Relaxed structures: In0.25Ga0.75As0.0625Sb0.9375/AlAs0.125Sb0.875 on GaSb(001)

Each layer is strained to the substrate's lattice, and an alloy is one quasirandom cell.

A superlattice of the two layers (Al24As6Ga18In6Sb42), relaxed in r2SCAN:
96
Lattice="8.6394 0 0 0 8.6394 0 0 0 37.0617" pbc="T T T"
Ga 4.297 4.207 0.674
In 0.036 4.306 0.781
In 8.535 0.019 0.936
Ga 4.39 0.086 0.852
Sb 6.357 4.288 2.318
Sb 2.254 0.026 2.442
As 6.347 0.038 2.417
Sb 2.293 4.292 2.389
Ga 6.391 6.551 3.765
Ga 6.411 2.097 3.854
Ga 2.232 6.462 3.907
Ga 2.203 2.178 3.961
Sb 8.591 6.413 5.278
Sb 8.605 2.229 5.37
Sb 4.335 2.149 5.511
Sb 4.361 6.49 5.462
Ga 4.352 4.338 7
Ga 8.59 4.352 6.958
Ga 4.343 8.62 7.018
In 8.611 8.61 7.004
Sb 2.16 4.404 8.488
Sb 6.464 4.325 8.58
Sb 2.259 8.547 8.588
Sb 6.376 8.638 8.672
In 2.213 2.175 10.189
Ga 6.41 2.186 10.161
Ga 2.232 6.459 10.175
Ga 6.436 6.456 10.158
Sb 8.638 6.494 11.595
Sb 8.523 2.144 11.69
Sb 4.356 6.462 11.812
Sb 4.425 2.167 11.908
In 8.608 4.349 13.348
Ga 4.366 4.343 13.409
Ga 4.434 8.609 13.429
In 8.528 8.608 13.409
Sb 2.244 8.626 14.933
Sb 2.237 4.328 14.959
As 6.393 8.61 14.983
Sb 6.414 4.346 15.059
Ga 6.445 2.026 16.428
Ga 2.193 2.147 16.447
Ga 2.18 6.488 16.484
Ga 6.452 6.613 16.489
Sb 0.009 2.108 17.944
Sb 4.312 2.112 18.01
Sb 0.011 6.53 18.019
Sb 4.304 6.53 18.041
Al 4.337 4.314 19.488
Al 8.624 4.287 19.477
Al 0.121 0.036 19.624
Al 4.204 0.01 19.634
Sb 2.169 4.298 21.021
As 2.173 0.035 21.087
Sb 6.473 0.029 21.056
Sb 6.472 4.289 21.055
Al 6.482 6.484 22.549
Al 2.165 6.576 22.458
Al 2.253 2.079 22.56
Al 6.372 2.153 22.651
Sb 0.015 2.15 24.053
As 4.294 2.145 24.054
Sb 0.026 6.494 24.05
Sb 4.3 6.49 24.052
Al 4.317 0.103 25.516
Al 4.305 4.213 25.5
Al 0.002 0.005 25.607
Al 0.014 4.318 25.587
Sb 2.18 0.016 27.112
Sb 6.46 0.018 27.114
Sb 2.18 4.305 27.109
Sb 6.462 4.306 27.114
Al 2.172 6.478 28.648
Al 6.49 2.149 28.699
Al 2.156 2.163 28.671
Al 6.472 6.494 28.676
Sb 4.304 2.146 30.218
Sb 0.023 6.496 30.249
Sb 4.303 6.498 30.218
Sb 0.024 2.148 30.252
Al 4.307 4.322 31.729
Al 4.221 0.003 31.794
Al 0.019 4.308 31.801
Al 0.115 0.018 31.857
As 2.21 0.026 33.274
Sb 6.448 0.02 33.265
Sb 2.206 4.308 33.343
Sb 6.442 4.293 33.296
Al 2.212 6.625 34.719
Al 2.306 2.029 34.807
Al 6.445 6.49 34.781
Al 6.332 2.139 34.873
Sb 0.01 2.104 36.176
Sb 0.018 6.537 36.204
As 4.311 2.095 36.35
Sb 4.318 6.522 36.368
